Relaxed structures from a DFT study of the intrinsic stacking fault on (111) in a random diamond-cubic Ge0.917Sn0.083 alloy

They can include metastable forms and reference structures, such as a clean host or a free molecule. Learned potentials proposed many of the starting structures, and made any amorphous part.

The alloy (Ge132Sn12), relaxed in r2SCAN:
144
Lattice="12.2056 -7.0469 0 0 14.0938 0 -2.0343 1.1745 19.9673" pbc="T T T"
Ge 6.044 -1.152 0.311
Ge 2.056 -1.154 0.401
Ge 4.077 2.335 0.436
Ge 0.05 2.376 0.411
Ge 8.136 2.356 0.412
Ge 6.094 5.831 0.404
Ge 10.16 5.842 0.368
Ge 4.024 9.388 0.412
Sn 8.106 9.381 0.418
Ge 10.069 -1.216 0.46
Ge 2.165 5.804 0.488
Ge -0.004 9.547 0.508
Ge 10.075 5.801 2.839
Sn 6.113 -1.178 2.935
Ge 4.045 2.37 2.938
Ge 8.148 2.375 2.914
Ge 0.017 2.472 2.888
Ge 6.066 5.855 2.899
Ge 4.049 9.343 2.911
Ge 2.097 12.871 2.891
Ge 10.181 -1.17 2.953
Ge 2.072 5.868 2.962
Ge -0.004 9.443 2.979
Ge 8.146 9.37 3.038
Ge 8.11 6.997 3.648
Ge 0.028 7.057 3.724
Ge 10.188 -3.508 3.78
Ge 3.984 0.056 3.807
Ge 8.24 0.082 3.778
Ge 6.098 3.516 3.751
Ge 10.149 3.527 3.782
Ge 2.043 3.556 3.79
Ge 4.063 7.032 3.756
Ge 6.065 10.447 3.791
Ge 2.059 10.558 3.773
Sn -0.038 14.099 3.761
Ge 10.324 -3.551 6.236
Ge 8.168 0.119 6.221
Ge 6.081 3.504 6.235
Ge 4.011 7.04 6.221
Sn 8.153 7.04 6.242
Ge 0.014 7.053 6.211
Ge 5.966 10.534 6.225
Ge 4.037 -0.001 6.272
Ge 2.063 3.515 6.272
Ge 10.18 3.519 6.267
Ge 2.005 10.572 6.252
Ge 0.033 -0.018 6.377
Ge 6.088 1.163 7.028
Ge 5.975 8.24 7.032
Sn 8.145 -2.363 7.079
Ge 2.041 1.177 7.124
Ge 10.222 1.184 7.07
Ge 8.119 4.582 7.098
Ge 0.069 4.73 7.065
Ge 4.082 4.715 7.051
Ge 2.012 8.232 7.072
Ge -0.008 11.728 7.119
Ge 4.006 11.746 7.069
Ge 10.283 -5.823 7.164
Ge 6.199 1.091 9.489
Ge 10.22 1.158 9.546
Ge 8.135 4.649 9.54
Ge 0.028 4.713 9.536
Ge 4.069 4.783 9.518
Ge 4.04 11.756 9.539
Ge 10.202 -5.841 9.624
Ge 1.947 1.123 9.579
Ge 1.996 8.247 9.566
Sn 6.094 8.245 9.63
Ge -0.013 11.717 9.594
Ge 8.179 -2.338 9.701
Ge 8.181 2.312 10.272
Ge 10.146 5.869 10.346
Ge 6.087 -1.217 10.384
Ge 10.227 -1.164 10.407
Sn 4.088 2.334 10.416
Ge 0.006 2.391 10.402
Ge 6.119 5.768 10.449
Ge 2.042 5.905 10.368
Ge -0.017 9.392 10.414
Ge 2.019 12.894 10.386
Ge 8.24 -4.647 10.5
Ge 3.946 9.465 10.465
Ge 6.059 -1.227 12.847
Ge 2.06 5.889 12.843
Ge 10.083 5.862 12.802
Ge 2.136 -1.23 12.856
Ge 10.222 -1.198 12.877
Sn 8.114 2.339 12.877
Ge 0.015 2.483 12.864
Ge 6.064 5.865 12.924
Ge 0.035 9.403 12.894
Ge 4.052 9.397 12.931
Ge 8.157 -4.703 12.953
Ge 4.034 2.355 13.029
Ge 8.119 -0.157 13.569
Ge 10.185 -3.51 13.746
Sn 0.008 0.02 13.709
Ge 2.023 3.583 13.743
Ge 10.255 3.595 13.701
Ge 0.045 7.04 13.685
Ge 8.109 7.027 13.726
Ge 4.052 7.057 13.704
Ge 6.094 10.547 13.73
Ge 2.052 10.559 13.74
Ge 4.093 -0.012 13.756
Ge 6.005 3.575 13.824
Sn 8.022 -0.086 16.146
Ge 10.212 3.719 16.148
Ge 0.17 6.98 16.141
Ge 10.209 -3.547 16.225
Ge 4.004 -0.007 16.228
Ge 2.036 3.534 16.216
Ge 4.08 7.033 16.186
Ge 8.143 7.054 16.21
Ge 6.076 10.518 16.224
Ge 2.015 10.576 16.21
Ge 0 0.028 16.324
Ge 6.074 3.565 16.27
Sn 10.287 1.249 16.929
Ge 2.013 1.208 17.045
Ge 8.137 4.723 17.042
Ge 2.094 8.225 17.03
Ge 6.09 8.174 17.004
Ge 4.043 11.735 17.017
Ge 8.138 -2.503 17.074
Ge 5.969 1.229 17.07
Ge 0.028 4.688 17.057
Ge 4.043 4.718 17.065
Ge 10.167 8.22 17.078
Ge 0.028 11.793 17.088
Ge 8.22 -2.34 19.536
Ge 2.012 1.214 19.525
Ge 6.054 1.178 19.55
Ge 8.137 4.695 19.536
Ge 6.085 8.094 19.49
Ge 2.067 8.213 19.537
Ge 3.944 11.79 19.488
Ge 10.163 -5.863 19.578
Ge 0.052 4.685 19.554
Ge 4.049 4.678 19.56
Ge -0.012 11.775 19.575
Sn -2.006 8.251 19.68

The alloy (Ge132Sn12), relaxed in r2SCAN:
144
Lattice="12.2056 -7.0469 0 0 14.0938 0 0 -2.349 19.9669" pbc="T T T"
Ge 8.083 -4.7 0.307
Ge 10.042 -1.256 0.448
Ge 6.065 -1.19 0.443
Ge 2.084 -1.119 0.389
Ge 4.083 2.338 0.426
Ge 8.107 2.314 0.405
Ge 0.029 2.384 0.445
Ge 6.084 5.874 0.406
Sn 10.157 5.914 0.409
Ge 4.083 9.379 0.406
Ge 0.005 9.482 0.448
Ge 2.164 5.803 0.498
Sn 8.146 -4.704 2.934
Ge 6.064 -1.156 2.942
Ge 10.148 -1.172 2.932
Ge 2.047 -1.046 2.87
Ge 8.094 2.333 2.901
Ge 12.108 2.312 2.893
Ge 0.045 2.375 2.948
Ge 4.073 2.361 2.922
Ge 6.09 5.826 2.905
Ge 4.128 9.334 2.896
Ge 2.067 5.863 2.971
Ge 10.184 5.862 3.032
Ge 12.192 -0.012 3.731
Ge 6.08 3.507 3.732
Ge 10.128 3.491 3.664
Ge 6.015 -3.472 3.806
Ge 10.281 -3.46 3.783
Ge 0.022 0.029 3.768
Ge 4.067 0.048 3.771
Ge 8.117 -0.007 3.761
Ge 2.07 3.523 3.777
Ge 8.101 6.925 3.795
Ge 4.098 7.024 3.778
Sn 2.011 10.589 3.777
Ge 10.205 -3.415 6.226
Ge 0.153 -0.021 6.229
Ge 8.109 -0.016 6.24
Ge 2.049 3.525 6.247
Ge 6.033 3.516 6.205
Ge 0.014 7.037 6.232
Ge 7.998 7.011 6.228
Ge 6.07 -3.523 6.272
Ge 4.094 0.001 6.26
Sn 10.176 3.527 6.254
Ge 4.038 7.048 6.255
Ge 2.074 10.56 6.387
Ge 8.124 -2.359 7.024
Ge 6.11 1.197 7.05
Ge 7.992 4.719 7.033
Sn 10.179 -5.892 7.085
Ge 4.079 -2.336 7.125
Ge 10.16 1.059 7.083
Ge 2.101 1.203 7.077
Ge 0.047 4.713 7.073
Ge 4.046 4.711 7.082
Ge 2.021 8.206 7.111
Ge 6.039 8.226 7.067
Ge 0.11 11.801 7.161
Ge 8.235 -2.429 9.486
Ge 10.174 1.123 9.532
Ge 2.061 1.187 9.544
Ge 6.101 1.262 9.517
Ge 0.047 4.687 9.549
Ge 6.074 8.233 9.535
Ge 3.983 -2.394 9.58
Ge 4.032 4.724 9.573
Sn 8.121 4.721 9.632
Ge 2.017 8.193 9.589
Ge 0.031 11.779 9.623
Ge 10.213 -5.863 9.704
Ge 10.216 -1.212 10.278
Ge 12.181 2.347 10.347
Ge 8.121 -4.739 10.376
Sn 6.125 -1.189 10.417
Ge 2.042 -1.135 10.409
Ge 8.157 2.241 10.446
Ge 0.054 2.362 10.405
Ge 4.077 2.378 10.37
Ge 2.02 5.869 10.418
Ge 4.053 9.369 10.377
Ge 5.979 5.944 10.47
Ge 10.273 5.919 10.499
Ge 8.094 -4.749 12.835
Ge 12.121 2.339 12.808
Ge 4.097 2.358 12.842
Ge 4.175 9.334 12.847
Sn 10.152 -1.187 12.886
Ge 2.05 -1.044 12.87
Ge 0.049 2.331 12.873
Ge 8.101 2.335 12.924
Ge 2.077 5.879 12.9
Ge 6.087 5.873 12.932
Ge 6.067 -1.173 13.03
Ge 10.191 5.863 12.953
Ge 10.148 -3.684 13.578
Ge 6.128 -3.54 13.748
Ge 0.011 0.02 13.735
Ge 2.084 3.512 13.68
Ge 6.086 3.531 13.695
Ge 10.142 3.502 13.736
Ge 8.128 7.03 13.715
Ge 0.089 7.118 13.708
Sn 2.053 10.586 13.709
Ge 8.037 0.044 13.827
Ge 4.057 0.055 13.754
Ge 4.093 7.037 13.751
Ge 2.209 3.451 16.133
Sn 10.044 -3.616 16.158
Ge 6.041 -3.536 16.219
Ge 0.037 -0.01 16.209
Ge 4.071 0.008 16.231
Ge 6.11 3.513 16.174
Ge 10.173 3.535 16.225
Ge 8.109 7.01 16.199
Ge 4.059 7.059 16.228
Ge 0.046 7.246 16.157
Ge 8.101 0.031 16.273
Ge 2.053 10.599 16.323
Sn 0.116 4.762 16.902
Ge 10.161 1.19 17.035
Ge 4.126 4.701 17.03
Ge 8.107 4.677 16.98
Ge 6.093 8.222 17.038
Ge 0.016 11.76 17.04
Ge 10.167 -6.038 17.085
Ge 4.068 -2.323 17.062
Ge 7.987 -2.306 17.09
Ge 2.058 1.165 17.067
Ge 6.078 1.203 17.061
Ge 2.069 8.275 17.103
Ge 0.1 -2.265 19.515
Ge 4.105 -2.329 19.55
Ge 10.153 1.089 19.519
Ge 4.08 4.687 19.537
Ge 8.015 4.74 19.456
Ge 6.072 8.243 19.524
Ge 10.153 -5.935 19.56
Ge 8.061 -2.378 19.576
Ge 2.069 1.169 19.571
Ge 6.091 1.183 19.553
Sn 0.017 4.658 19.644
Ge 2.052 8.256 19.595

The alloy (Ge132Sn12), relaxed in r2SCAN:
144
Lattice="12.2056 -7.0469 0 0 14.0938 0 2.0343 1.1745 19.9654" pbc="T T T"
Ge 10.009 -1.22 0.321
Sn 12.213 -4.674 0.424
Ge 6.081 -1.194 0.418
Ge 4.126 2.362 0.399
Ge 8.133 2.355 0.428
Ge 6.124 5.874 0.419
Ge 10.124 5.855 0.408
Ge 4.063 9.389 0.43
Ge 8.062 9.36 0.42
Ge 2.041 12.891 0.368
Ge 12.202 2.493 0.497
Ge 2.19 5.838 0.501
Ge 1.945 12.851 2.839
Ge 6.156 -1.236 2.901
Sn 10.162 -1.187 2.94
Ge 8.111 2.378 2.934
Ge 4.085 2.47 2.878
Ge 6.112 5.889 2.917
Ge 10.125 5.861 2.903
Ge 8.111 9.338 2.915
Ge 4.066 9.4 2.932
Ge 12.229 -4.712 3.044
Ge 12.215 2.412 2.967
Ge 2.114 5.881 2.983
Ge 12.181 7.001 3.64
Ge 12.322 0.077 3.736
Ge 8.114 7.026 3.744
Ge 10.134 -3.654 3.793
Sn 4.032 0.009 3.767
Ge 8.042 0.061 3.808
Ge 2.065 3.541 3.794
Ge 10.153 3.528 3.775
Ge 6.106 3.574 3.765
Ge 4.118 7.064 3.777
Ge 6.112 10.541 3.761
Ge 2.039 10.575 3.78
Ge 10.032 -3.566 6.225
Ge 12.239 0.112 6.192
Ge 2.189 3.496 6.247
Ge 10.14 3.508 6.249
Ge 8.067 7.034 6.214
Sn 12.221 7.041 6.236
Ge 4.091 7.058 6.247
Ge 6.063 10.566 6.245
Ge 8.098 0.003 6.271
Ge 6.127 3.524 6.256
Ge 2.059 10.566 6.266
Ge 4.1 -0.015 6.381
Ge 10.158 1.159 7.016
Ge 10.035 8.233 7.023
Sn 12.21 -2.363 7.075
Ge 8.068 -2.349 7.056
Ge 6.104 1.186 7.122
Ge 12.192 4.581 7.09
Ge 4.137 4.729 7.077
Ge 8.14 4.715 7.057
Ge 2.078 8.23 7.07
Ge 6.082 8.235 7.088
Ge 4.062 11.731 7.125
Ge 2.142 1.223 7.169
Ge 8.106 -2.338 9.528
Ge 10.27 1.089 9.478
Ge 12.207 4.648 9.536
Ge 4.098 4.712 9.548
Ge 8.132 4.782 9.522
Ge 2.08 8.205 9.548
Ge 6.014 1.129 9.579
Ge 2.065 1.205 9.628
Ge 6.065 8.247 9.576
Sn 10.16 8.242 9.623
Ge 4.056 11.72 9.598
Ge 12.246 -2.337 9.698
Ge 12.25 2.311 10.27
Ge 6.09 -1.198 10.38
Ge 10.155 -1.216 10.378
Sn 8.162 2.33 10.415
Ge 4.075 2.391 10.413
Ge 10.188 5.766 10.44
Ge 2.089 5.883 10.412
Ge 6.114 5.905 10.379
Ge 4.054 9.396 10.416
Ge 2.011 12.918 10.351
Ge 12.308 -4.647 10.496
Ge 8.016 9.466 10.458
Ge 6.211 -1.232 12.849
Ge 10.13 -1.226 12.842
Ge 1.95 12.913 12.808
Sn 12.186 2.337 12.876
Ge 4.086 2.484 12.876
Ge 2.085 5.851 12.884
Ge 6.138 5.885 12.853
Ge 10.132 5.864 12.914
Ge 4.11 9.411 12.898
Ge 8.12 9.394 12.918
Ge 12.227 -4.703 12.951
Ge 8.111 2.348 13.031
Ge 12.185 -0.156 13.583
Ge 10.154 -3.55 13.705
Sn 4.087 0.018 13.712
Ge 4.121 7.045 13.674
Ge 12.169 7.026 13.719
Ge 8.128 7.061 13.708
Ge 2.117 10.645 13.702
Ge 6.132 10.561 13.745
Ge 8.161 -0.021 13.758
Ge 2.045 3.538 13.759
Ge 6.101 3.575 13.751
Ge 10.079 3.576 13.818
Ge 4.251 6.989 16.122
Ge 2.07 10.771 16.148
Ge 10.125 -3.58 16.185
Sn 12.081 -0.084 16.165
Ge 8.067 -0.02 16.232
Ge 2.061 3.496 16.244
Ge 6.115 3.526 16.226
Ge 8.158 7.045 16.194
Ge 12.195 7.051 16.201
Ge 6.1 10.579 16.222
Ge 4.082 0.021 16.327
Ge 10.143 3.569 16.263
Sn 2.16 8.296 16.908
Ge 2.023 1.145 17.048
Ge 4.107 4.7 17.032
Ge 6.169 8.229 17.039
Ge 10.162 8.197 17.022
Ge 12.16 -2.521 17.056
Ge 8.131 -2.362 17.055
Ge 6.092 1.197 17.078
Ge 10.012 1.238 17.062
Ge 8.122 4.731 17.059
Ge 12.198 4.728 17.055
Ge 4.103 11.782 17.079
Ge 12.053 -2.37 19.511
Ge 10.077 1.206 19.537
Ge 4.202 4.75 19.512
Ge 8.163 4.717 19.55
Ge 10.159 8.214 19.524
Ge 2.008 15.157 19.526
Ge 8.102 -2.358 19.552
Ge 6.105 1.184 19.574
Ge 12.186 4.707 19.558
Ge 6.155 8.233 19.552
Ge 4.086 11.735 19.559
Sn 2.056 8.229 19.654

The alloy (Ge132Sn12), relaxed in r2SCAN:
144
Lattice="12.2056 -7.0469 0 0 14.0938 0 0 -2.349 19.9658" pbc="T T T"
Ge 8.124 -2.316 0.26
Ge 0.022 11.736 0.344
Ge 4.113 -2.319 0.388
Ge 2.08 1.148 0.395
Ge 6.076 1.195 0.427
Ge 10.041 1.241 0.434
Ge 4.053 4.704 0.402
Ge 8.076 4.695 0.366
Ge 6.073 8.218 0.384
Sn 10.151 -5.915 0.457
Ge 0.011 4.584 0.453
Ge 2.162 8.267 0.473
Ge 12.118 4.766 2.808
Ge 4.138 -2.291 2.878
Sn 8.16 -2.339 2.893
Ge 2.052 1.161 2.902
Ge 6.095 1.231 2.92
Ge 10.154 1.215 2.909
Ge 0.035 4.636 2.935
Ge 4.062 4.684 2.898
Ge 8.084 4.72 2.859
Ge 2.063 8.108 2.928
Ge 6.061 8.199 2.891
Ge 10.18 -5.9 3.082
Ge 10.141 3.578 3.594
Ge 12.189 -0.039 3.718
Ge 2.07 3.501 3.746
Ge 6.078 3.554 3.72
Ge 8.09 7.045 3.737
Ge 6.03 -3.581 3.773
Ge 10.276 -3.565 3.812
Ge 0.034 -0.017 3.752
Ge 4.102 0.022 3.753
Ge 8.126 0.127 3.792
Ge 4.076 6.989 3.767
Sn 2.002 10.578 3.77
Ge 0.154 -0.045 6.233
Ge 2.05 3.517 6.241
Ge 6.028 3.521 6.211
Sn 10.185 3.558 6.211
Ge 0.014 7.03 6.238
Ge 7.991 7.024 6.203
Ge 6.075 -3.548 6.264
Ge 10.199 -3.423 6.26
Ge 4.106 -0.008 6.262
Ge 8.111 0.003 6.272
Ge 4.03 7.033 6.263
Ge 2.067 10.557 6.395
Ge 8.115 -2.357 7.033
Ge 7.993 4.729 7.013
Sn 10.177 -5.907 7.1
Ge 4.084 -2.349 7.116
Ge 10.168 1.084 7.075
Ge 2.102 1.19 7.072
Ge 6.106 1.203 7.07
Ge 0.049 4.705 7.081
Ge 4.04 4.703 7.098
Ge 2.019 8.2 7.118
Ge 6.033 8.212 7.079
Ge 0.11 11.792 7.184
Ge 8.229 -2.426 9.494
Ge 10.18 1.142 9.526
Ge 2.062 1.184 9.543
Ge 6.096 1.268 9.533
Ge 6.074 8.228 9.544
Ge 3.99 -2.399 9.574
Ge 0.047 4.686 9.555
Ge 4.026 4.722 9.587
Sn 8.124 4.732 9.616
Ge 2.017 8.192 9.597
Ge 0.03 11.775 9.64
Ge 10.213 -5.868 9.717
Ge 10.216 -1.198 10.267
Ge 8.12 -4.738 10.383
Sn 6.122 -1.185 10.428
Ge 2.047 -1.137 10.408
Ge 8.157 2.255 10.437
Ge 12.183 2.349 10.363
Ge 0.055 2.361 10.41
Ge 4.071 2.381 10.385
Ge 2.016 5.871 10.43
Ge 4.054 9.37 10.38
Ge 5.98 5.941 10.472
Ge 10.272 5.918 10.509
Ge 8.094 -4.749 12.844
Ge 12.121 2.342 12.821
Ge 4.178 9.336 12.849
Sn 10.152 -1.174 12.877
Ge 2.054 -1.046 12.869
Ge 0.05 2.329 12.879
Ge 8.1 2.348 12.915
Ge 4.093 2.36 12.857
Ge 2.07 5.881 12.912
Ge 6.089 5.871 12.935
Ge 6.068 -1.17 13.042
Ge 10.189 5.863 12.959
Ge 10.149 -3.674 13.567
Ge 0.013 0.012 13.739
Ge 2.079 3.512 13.695
Ge 6.087 3.531 13.706
Ge 10.139 3.504 13.74
Ge 4.094 7.036 13.747
Ge 8.129 7.024 13.726
Ge 0.084 7.123 13.725
Sn 2.057 10.583 13.715
Ge 6.128 -3.542 13.762
Ge 4.055 0.053 13.761
Ge 8.04 0.059 13.819
Sn 10.041 -3.606 16.145
Ge 2.201 3.447 16.149
Ge 6.043 -3.541 16.237
Ge 0.037 -0.029 16.215
Ge 4.065 0 16.236
Ge 6.112 3.512 16.188
Ge 10.167 3.533 16.227
Ge 8.112 7 16.214
Ge 4.063 7.05 16.219
Ge 0.038 7.246 16.177
Ge 8.1 0.054 16.263
Ge 2.059 10.581 16.33
Sn 0.107 4.763 16.911
Ge 4.125 4.701 17.03
Ge 8.111 4.669 17.011
Ge 6.095 8.203 17.037
Ge 0.017 11.732 17.039
Ge 10.172 -6.028 17.061
Ge 4.066 -2.328 17.071
Ge 7.989 -2.274 17.062
Ge 2.05 1.152 17.065
Ge 6.068 1.199 17.063
Ge 10.154 1.206 17.057
Ge 2.081 8.256 17.107
Ge 10.167 -5.83 19.503
Ge 4.104 -2.338 19.541
Ge 8.066 -2.301 19.519
Ge 2.046 1.142 19.545
Ge 6.063 1.167 19.536
Ge 10.144 1.212 19.533
Ge 8.023 4.644 19.481
Ge 4.079 4.691 19.516
Ge 6.1 8.208 19.501
Ge 0.092 11.707 19.493
Sn 0.01 4.721 19.643
Ge 2.089 8.226 19.58

The alloy (Ge132Sn12), relaxed in r2SCAN:
144
Lattice="12.2056 -7.0469 0 0 14.0938 0 2.0343 1.1745 19.9669" pbc="T T T"
Ge 8.112 -2.309 0.251
Ge 2.067 1.165 0.336
Ge 6.091 1.208 0.411
Ge 4.064 4.706 0.405
Ge 8.099 4.691 0.394
Ge 12.234 4.656 0.386
Ge 6.085 8.213 0.385
Sn 10.132 8.184 0.411
Ge 4.089 11.738 0.382
Ge 12.214 -2.461 0.468
Ge 10.041 1.256 0.456
Ge 2.169 8.289 0.487
Ge 1.95 1.232 2.805
Sn 8.117 -2.339 2.882
Ge 10.168 1.238 2.937
Ge 6.181 1.278 2.892
Ge 4.075 4.697 2.904
Ge 8.144 4.724 2.902
Ge 12.213 4.679 2.879
Ge 6.083 8.17 2.892
Ge 4.033 11.614 2.869
Ge 12.228 -2.375 2.958
Ge 2.068 8.218 2.954
Ge 10.143 8.184 3.019
Ge 12.212 7.028 3.62
Ge 12.207 0.015 3.689
Ge 2.066 3.519 3.729
Ge 10.176 3.568 3.749
Ge 10.242 -3.578 3.784
Sn 4.06 -0.008 3.754
Ge 8.153 0.128 3.796
Ge 6.123 3.579 3.751
Ge 4.074 7.019 3.759
Ge 8.099 7.04 3.764
Ge 2.005 10.547 3.765
Ge 6.003 10.468 3.774
Ge 10.055 -3.541 6.231
Ge 12.216 0.103 6.178
Ge 2.178 3.483 6.217
Ge 10.15 3.517 6.249
Ge 4.08 7.04 6.248
Ge 8.05 7.033 6.242
Sn 12.238 7.06 6.232
Ge 8.121 0.013 6.276
Ge 6.135 3.524 6.26
Ge 6.04 10.548 6.266
Ge 2.049 10.562 6.269
Ge 4.106 -0.02 6.385
Ge 8.064 -2.35 7.043
Ge 10.165 1.169 7.041
Ge 10.036 8.244 7.008
Sn 12.225 -2.358 7.102
Ge 6.114 1.183 7.116
Ge 12.194 4.596 7.093
Ge 4.129 4.713 7.069
Ge 8.145 4.714 7.075
Ge 2.064 8.221 7.058
Ge 6.065 8.224 7.116
Ge 4.052 11.729 7.141
Ge 2.155 1.226 7.178
Ge 8.103 -2.341 9.52
Ge 10.274 1.096 9.499
Ge 4.091 4.703 9.542
Ge 12.206 4.658 9.539
Ge 8.132 4.778 9.537
Ge 2.07 8.201 9.541
Ge 6.019 1.125 9.575
Ge 2.069 1.207 9.637
Ge 6.056 8.242 9.598
Sn 10.16 8.248 9.611
Ge 4.049 11.718 9.612
Ge 12.254 -2.335 9.718
Ge 12.251 2.32 10.277
Ge 6.09 -1.201 10.38
Ge 10.151 -1.22 10.378
Sn 8.157 2.327 10.43
Ge 4.08 2.386 10.415
Ge 10.186 5.774 10.444
Ge 2.093 5.884 10.419
Ge 6.102 5.894 10.384
Ge 4.04 9.39 10.423
Ge 2.006 12.919 10.364
Ge 12.305 -4.651 10.498
Ge 8.016 9.465 10.461
Ge 6.215 -1.234 12.85
Ge 10.127 -1.229 12.842
Ge 1.947 12.912 12.822
Sn 12.186 2.347 12.881
Ge 4.089 2.478 12.876
Ge 2.087 5.851 12.887
Ge 6.123 5.879 12.858
Ge 10.131 5.87 12.918
Ge 4.099 9.405 12.905
Ge 8.124 9.396 12.925
Ge 12.225 -4.706 12.952
Ge 8.103 2.349 13.045
Ge 12.185 -0.151 13.565
Ge 10.165 -3.547 13.725
Sn 4.094 0.014 13.714
Ge 2.048 3.534 13.748
Ge 4.114 7.043 13.695
Ge 12.171 7.029 13.734
Ge 8.116 7.057 13.698
Ge 2.117 10.645 13.723
Ge 6.128 10.558 13.738
Ge 8.166 -0.019 13.767
Ge 6.093 3.575 13.772
Ge 10.075 3.583 13.821
Sn 12.084 -0.076 16.141
Ge 4.236 6.985 16.148
Ge 10.149 -3.571 16.215
Ge 8.084 -0.016 16.243
Ge 2.073 3.491 16.226
Ge 8.14 7.042 16.179
Ge 12.201 7.056 16.219
Ge 6.097 10.575 16.211
Ge 2.07 10.769 16.172
Ge 4.098 0.017 16.328
Ge 6.105 3.525 16.251
Ge 10.138 3.582 16.266
Sn 2.143 8.292 16.934
Ge 8.13 -2.369 17.033
Ge 2.047 1.148 17.046
Ge 6.158 8.231 17.037
Ge 10.142 8.186 17.002
Ge 12.208 -2.497 17.058
Ge 6.107 1.191 17.088
Ge 10.034 1.253 17.061
Ge 4.086 4.691 17.056
Ge 8.109 4.733 17.065
Ge 12.192 4.734 17.058
Ge 4.11 11.781 17.084
Ge 8.129 -2.37 19.496
Ge 12.198 -2.292 19.497
Ge 2.116 1.111 19.503
Ge 10.111 1.23 19.517
Ge 4.081 4.686 19.529
Ge 8.113 4.703 19.539
Ge 12.187 4.736 19.538
Ge 6.116 8.221 19.529
Ge 10.051 8.151 19.467
Ge 4.11 11.742 19.548
Ge 6.141 1.175 19.564
Sn 2.048 8.253 19.673

The alloy (Ge132Sn12), relaxed in r2SCAN:
144
Lattice="12.2056 -7.0469 0 0 14.0938 0 -2.0343 1.1745 19.9685" pbc="T T T"
Ge 8.126 -2.315 0.271
Ge 4.08 -2.326 0.391
Ge 2.095 1.162 0.381
Ge 6.073 1.195 0.425
Ge 4.059 4.706 0.407
Ge 8.098 4.673 0.373
Ge 6.069 8.216 0.361
Sn 10.149 8.196 0.378
Ge 0.025 11.692 0.382
Ge 10.047 1.253 0.45
Ge 0.015 4.585 0.452
Ge 2.165 8.289 0.483
Sn 8.131 -2.33 2.911
Ge 2.138 1.226 2.873
Ge 6.094 1.227 2.917
Ge 10.15 1.214 2.93
Ge 0.044 4.648 2.937
Ge 4.074 4.717 2.906
Ge 8.134 4.693 2.872
Ge 2.064 8.216 2.949
Ge 6.033 8.198 2.856
Ge -0.004 11.615 2.866
Ge 4.014 11.753 2.89
Ge 10.092 8.245 2.971
Ge 8.075 7.05 3.63
Ge 4.099 0.004 3.743
Ge 6.095 3.559 3.738
Ge -0.004 7.038 3.706
Ge 4.054 7.026 3.745
Ge 5.97 10.511 3.719
Ge 10.266 -3.564 3.813
Ge 8.125 0.141 3.771
Ge 2.095 3.531 3.762
Ge 10.16 3.53 3.757
Ge 2.019 10.545 3.757
Sn 0.025 14.057 3.784
Ge 4.061 -0.012 6.246
Ge 8.143 0.126 6.233
Ge 6.08 3.51 6.242
Ge 0.003 7.048 6.213
Ge 4.002 7.032 6.227
Sn 8.132 7.061 6.239
Ge 5.953 10.541 6.188
Ge 10.322 -3.558 6.274
Ge 2.077 3.513 6.268
Ge 10.19 3.523 6.265
Ge 1.988 10.571 6.257
Ge 0.05 -0.027 6.406
Ge 5.955 8.257 7.029
Sn 8.13 -2.364 7.081
Ge 2.063 1.172 7.117
Ge 6.079 1.171 7.053
Ge 10.211 1.185 7.07
Ge 8.122 4.593 7.088
Ge 0.075 4.725 7.072
Ge 4.083 4.715 7.071
Ge 2.001 8.229 7.076
Ge -0.01 11.724 7.147
Ge 4.002 11.744 7.061
Ge 10.283 -5.836 7.175
Ge 6.194 1.097 9.509
Ge 10.216 1.157 9.549
Ge 0.035 4.711 9.542
Ge 8.141 4.656 9.535
Ge 4.07 4.783 9.535
Ge 4.041 11.753 9.532
Ge 10.205 -5.849 9.633
Ge 1.963 1.122 9.576
Ge 1.992 8.244 9.573
Sn 6.091 8.255 9.628
Ge -0.014 11.713 9.617
Ge 8.174 -2.339 9.704
Ge 8.184 2.319 10.272
Ge 6.084 -1.219 10.386
Ge 10.227 -1.168 10.406
Sn 4.09 2.336 10.44
Ge 0.016 2.384 10.399
Ge 6.125 5.775 10.447
Ge 2.044 5.902 10.38
Ge 10.148 5.867 10.366
Ge -0.017 9.386 10.427
Ge 2.027 12.891 10.385
Ge 8.244 -4.65 10.501
Ge 3.944 9.465 10.466
Ge 6.06 -1.229 12.848
Ge 10.086 5.863 12.822
Ge 2.149 -1.235 12.853
Ge 10.221 -1.2 12.879
Sn 8.117 2.349 12.877
Ge 0.021 2.477 12.863
Ge 2.06 5.883 12.853
Ge 6.067 5.871 12.924
Ge 0.037 9.401 12.909
Ge 4.053 9.395 12.93
Ge 8.158 -4.705 12.956
Ge 4.035 2.352 13.051
Ge 8.115 -0.148 13.562
Ge 10.186 -3.515 13.746
Sn 0.024 0.015 13.708
Ge 10.255 3.596 13.72
Ge 0.043 7.036 13.69
Ge 8.106 7.031 13.741
Ge 4.049 7.057 13.704
Ge 6.092 10.547 13.728
Ge 2.059 10.559 13.747
Ge 4.097 -0.017 13.769
Ge 2.02 3.578 13.763
Ge 6.006 3.583 13.826
Sn 8.008 -0.069 16.137
Ge 0.16 6.976 16.144
Ge 10.209 -3.558 16.227
Ge 4.013 -0.014 16.242
Ge 2.03 3.527 16.24
Ge 10.209 3.721 16.168
Ge 4.069 7.039 16.185
Ge 8.134 7.06 16.229
Ge 6.073 10.523 16.22
Ge 2.028 10.576 16.218
Ge 0.026 0.016 16.321
Ge 6.065 3.58 16.271
Sn 10.278 1.244 16.927
Ge 8.138 -2.49 17.043
Ge 2.081 8.226 17.031
Ge 6.071 8.185 17.009
Ge 4.058 11.733 17.045
Ge 2.034 1.194 17.071
Ge 5.959 1.252 17.075
Ge 0.016 4.683 17.062
Ge 4.033 4.727 17.067
Ge 8.124 4.731 17.05
Ge 10.193 8.196 17.062
Ge 0.043 11.782 17.087
Ge 8.136 -2.283 19.478
Ge 2.071 1.181 19.54
Ge 6.039 1.226 19.536
Ge 0.017 4.674 19.538
Ge 4.035 4.691 19.542
Ge 8.12 4.728 19.524
Ge 2.037 8.216 19.518
Ge 5.984 8.15 19.474
Ge 4.057 11.739 19.512
Ge -1.928 15.204 19.527
Ge 0.045 11.746 19.552
Sn 10.188 1.204 19.664
